Relaxed structures: amorphous Fe75Co14Ta11

A learned potential made each cell by melting and quenching, and DFT then relaxed it at 0 K.

A cell of the glass, with its volume free (Co13Fe73Ta11), relaxed in r2SCAN:
97
Lattice="10.6827 0 0 0 10.6827 0 0 0 10.6827" pbc="T T T"
Co 4.986 0.011 0.131
Fe 5.392 3.942 0.082
Fe 3.764 6.132 0.32
Fe 9.665 4.397 0.519
Fe 9.093 8.709 0.511
Co 6.024 6.411 0.761
Co 2.99 3.911 0.883
Fe 2.363 8.027 0.947
Co 8.246 6.546 1.12
Fe 6.713 1.698 1.289
Fe 6.724 8.766 1.35
Fe 9.316 1.927 1.384
Fe 4.302 2.118 1.533
Ta 1.404 1.618 1.643
Fe 0.117 6.837 1.679
Fe 3.172 10.243 1.794
Fe 0.905 4.16 1.864
Ta 7.444 4.167 1.92
Fe 0.309 9.516 1.968
Fe 2.5 5.985 2.214
Fe 4.803 5.046 2.336
Fe 4.512 7.788 2.295
Fe 8.364 10.433 2.271
Fe 5.561 0.04 2.483
Fe 8.737 8.044 2.815
Co 9.354 5.641 3.094
Fe 6.645 6.65 3.084
Co 1.923 8.135 3.258
Fe 5.559 2.845 3.385
Fe 9.919 3.408 3.367
Fe 3.066 3.764 3.412
Fe 7.767 1.822 3.535
Fe 10.057 0.993 3.611
Fe 3.488 1.318 3.64
Fe 1.52 10.682 3.745
Fe 1.162 5.359 3.972
Fe 6.797 9.163 4.08
Ta 3.923 9.434 4.247
Fe 10.62 7.393 4.266
Fe 7.88 4.261 4.4
Fe 3.507 6.518 4.407
Fe 1.331 2.48 4.644
Fe 9.423 9.49 4.555
Fe 5.579 0.821 4.751
Ta 5.512 4.933 5.048
Ta 8.081 6.803 5.168
Fe 5.488 7.575 5.45
Co 9.27 2.451 5.504
Fe 4.13 2.713 5.537
Fe 1.393 9.104 5.47
Fe 6.724 2.711 5.739
Fe 2.471 4.364 5.842
Fe 0.139 0.391 5.906
Ta 10.299 5.057 5.921
Ta 7.852 0.352 5.959
Fe 1.695 6.794 6.145
Fe 2.875 0.503 6.151
Fe 5.396 9.827 6.341
Co 10.071 8.249 6.463
Fe 3.361 8.531 6.649
Fe 7.978 4.396 6.864
Fe 7.504 8.603 6.877
Fe 4.012 6 6.994
Fe 5.372 1.381 7.187
Ta 0.361 2.665 7.245
Co 6.468 6.279 7.272
Fe 8.741 6.606 7.737
Fe 3.121 2.536 7.765
Fe 5.595 3.859 7.756
Co 9.56 0.351 7.924
Fe 1.158 9.4 7.932
Fe 7.863 2.133 8.025
Fe 1.628 4.95 7.967
Co 5.225 8.19 8.025
Fe 0.351 6.909 8.158
Fe 6.55 10.238 8.418
Fe 3.894 10.431 8.471
Fe 1.414 1.001 8.749
Fe 9.976 4.549 8.734
Fe 9.347 8.848 8.731
Ta 2.78 7.437 8.915
Fe 3.519 4.416 9.245
Fe 5.19 6.14 9.196
Fe 5.701 1.818 9.533
Fe 9.92 2.153 9.637
Ta 7.495 5.205 9.552
Fe 7.17 7.938 9.563
Fe 1.333 3.286 9.87
Co 9.624 6.625 10.039
Fe 3.265 1.687 10.161
Co 0.574 8.295 10.211
Ta 7.975 0.242 10.254
Fe 7.77 2.956 10.286
Fe 2.254 10.02 10.28
Fe 10.557 10.596 10.328
Fe 1.285 5.722 10.413
Fe 4.695 8.454 10.464

A cell of the glass, with its volume free (Co13Fe73Ta11), relaxed in r2SCAN:
97
Lattice="10.6866 0 0 0 10.6866 0 0 0 10.6866" pbc="T T T"
Co 9.659 1.695 0.111
Ta 0.055 8.239 0.136
Fe 2.467 3.92 0.279
Fe 6.5 9.823 0.318
Fe 0.149 3.919 0.688
Fe 4.856 7.67 0.656
Fe 8.607 3.435 0.942
Fe 5.206 5.392 0.913
Fe 5.302 1.179 0.996
Fe 4.135 9.879 0.961
Fe 1.29 1.784 1.206
Fe 2.539 7.87 1.35
Fe 1.871 10.166 1.343
Fe 6.36 3.251 1.352
Fe 10.218 10.623 1.593
Fe 7.569 5.308 1.804
Fe 0.94 6.07 1.767
Ta 7.804 1.013 1.902
Fe 4.017 3.172 1.852
Fe 8.369 9.175 1.919
Fe 9.226 7.001 2.014
Fe 6.721 7.411 2.385
Fe 3.226 5.368 2.489
Co 0.413 8.675 2.635
Fe 10.084 2.283 2.687
Fe 9.824 4.767 2.703
Fe 1.599 3.456 2.815
Fe 3.325 1.137 2.861
Fe 4.412 7.421 2.993
Ta 5.699 9.799 3.093
Fe 5.658 2.069 3.306
Fe 5.61 4.817 3.399
Fe 2.968 9.554 3.355
Co 0.987 0.622 3.519
Fe 7.865 3.327 3.55
Fe 2.176 7.299 3.711
Fe 9.58 10.342 3.969
Fe 8.124 8.494 4.232
Co 1.565 5.117 4.322
Fe 7.947 5.774 4.275
Ta 10.319 6.863 4.363
Fe 3.639 3.29 4.49
Fe 7.251 0.815 4.697
Co 6.079 7.297 4.658
Fe 1.101 9.135 4.843
Fe 4.81 0.629 5.047
Fe 9.409 1.941 5
Fe 10.277 4.119 4.973
Fe 1.401 2.395 5.22
Ta 3.946 5.913 5.231
Fe 3.836 8.58 5.367
Fe 2.59 0.307 5.531
Fe 5.987 3.038 5.567
Fe 6.309 9.414 5.771
Fe 1.611 6.978 6.102
Fe 0.165 0.336 6.224
Co 6.326 5.321 6.162
Co 8.581 10.184 6.17
Fe 8.333 4.073 6.341
Co 7.98 7.411 6.369
Fe 10.146 8.384 6.45
Fe 1.977 4.505 6.581
Fe 3.884 2.055 6.876
Co 8.207 1.864 7.021
Fe 6.16 0.955 7.149
Fe 5.664 7.476 7.106
Co 1.898 9.184 7.051
Fe 0.024 2.939 7.206
Ta 10.057 5.717 7.207
Fe 4.308 9.955 7.296
Fe 4.432 4.5 7.382
Fe 3.395 7.282 7.713
Fe 1.868 0.817 7.983
Fe 6.617 3.539 8.031
Fe 7.687 5.875 8.226
Ta 7.269 9.513 8.283
Fe 10.66 9.533 8.394
Fe 9.672 0.991 8.481
Fe 2.683 3.308 8.542
Fe 0.999 7.258 8.478
Co 9.141 7.744 8.682
Fe 9.095 3.57 9.005
Fe 0.862 4.845 9.138
Fe 5.397 6.005 9.082
Fe 5.019 0.372 9.337
Co 5.092 8.517 9.25
Fe 0.781 2.473 9.528
Ta 2.666 9.266 9.535
Fe 7.289 1.533 9.78
Ta 4.844 3.2 9.864
Fe 0.675 0.17 10.13
Ta 2.938 6.203 10.101
Co 7.127 4.582 10.156
Fe 9.572 5.751 10.287
Fe 8.831 10.05 10.277
Fe 3.01 1.278 10.414
Ta 7.472 7.402 10.553

A cell of the glass, with its volume free (Co15Fe77Ta11), relaxed in r2SCAN:
103
Lattice="10.883 0 0 0 10.883 0 0 0 10.883" pbc="T T T"
Fe 10.545 2.425 0.063
Fe 6.137 2.694 0.211
Fe 6.861 6.272 0.185
Ta 0.29 5.165 0.425
Co 8.133 4.143 0.526
Ta 0.904 9.901 0.464
Fe 9.035 8.41 0.671
Fe 3.783 9.691 0.719
Fe 2.217 7.404 0.788
Fe 3.007 5.154 1.033
Fe 2.256 1.074 1.123
Fe 8.324 1.499 1.141
Co 4.56 7.335 1.271
Fe 3.764 2.804 1.549
Fe 9.204 6.194 1.452
Fe 5.271 0.914 1.609
Ta 5.494 4.751 1.625
Fe 0.143 7.681 2.047
Ta 7.543 10.066 1.982
Fe 0.019 1.301 2.228
Fe 6.963 7.413 2.198
Fe 1.272 3.531 2.304
Fe 9.521 3.49 2.252
Co 5.279 9.175 2.458
Fe 9.934 9.955 2.597
Fe 6.947 2.72 2.719
Fe 7.678 5.19 2.844
Fe 1.945 6.034 2.925
Fe 1.375 10.114 2.907
Co 2.885 8.335 3.008
Fe 3.676 10.77 3.141
Fe 3.524 4.215 3.499
Co 9.049 7.843 3.547
Fe 8.734 1.39 3.585
Fe 4.756 2.181 3.71
Fe 10.26 5.405 3.704
Ta 4.878 6.7 3.663
Fe 6.111 0.136 3.882
Ta 2.209 1.75 4.097
Fe 10.682 2.887 4.298
Fe 6.797 8.528 4.332
Fe 5.879 4.322 4.355
Fe 0.81 7.545 4.363
Fe 10.847 0.444 4.631
Co 8.498 10.217 4.597
Fe 8.359 3.737 4.745
Fe 4.518 9.072 4.834
Fe 1.558 4.5 4.859
Fe 7.733 6.172 4.942
Fe 2.131 9.816 5.147
Co 10.403 9.143 5.286
Fe 2.904 7.365 5.468
Fe 4.319 0.43 5.585
Ta 6.57 2.018 5.642
Fe 3.867 5.238 5.716
Co 10.014 6.712 5.894
Fe 9.294 1.618 6.028
Fe 4.025 2.922 6.023
Co 5.742 6.71 6.119
Fe 6.84 10.381 6.129
Fe 8.057 8.188 6.385
Fe 1.231 2.527 6.558
Ta 10.25 4.227 6.598
Fe 6.36 4.508 6.667
Fe 0.762 0.156 6.901
Co 5.401 8.805 6.954
Fe 1.855 5.409 7.075
Ta 0.937 8.102 7.189
Fe 9.409 10.242 7.176
Co 3.088 9.512 7.296
Fe 2.984 1.076 7.502
Fe 8.06 3.171 7.508
Fe 8.339 5.797 7.497
Fe 3.752 7.214 7.692
Fe 5.156 0.168 7.894
Fe 7.608 0.863 7.96
Fe 4.559 5.054 8.036
Fe 10.056 1.771 8.324
Fe 2.974 3.31 8.292
Fe 5.596 2.552 8.418
Co 7.188 9.468 8.437
Fe 10.752 6.048 8.467
Fe 6.491 7.061 8.464
Fe 9.18 8.164 8.538
Fe 0.737 3.743 8.829
Fe 0.452 9.932 8.891
Fe 9.373 4.147 9.295
Fe 6.795 4.558 9.314
Co 4.784 8.912 9.31
Fe 1.352 1.36 9.395
Fe 2.283 5.714 9.471
Fe 2.416 8.245 9.498
Fe 3.032 10.523 9.514
Fe 8.057 2.216 9.798
Co 8.819 6.301 9.934
Fe 4.568 6.528 10.057
Ta 9.109 10.58 10.129
Fe 3.926 1.676 10.163
Fe 4.346 4.073 10.197
Fe 0.126 7.682 10.223
Ta 6.174 0.227 10.278
Co 2.073 3.267 10.718
Fe 6.739 8.574 10.657
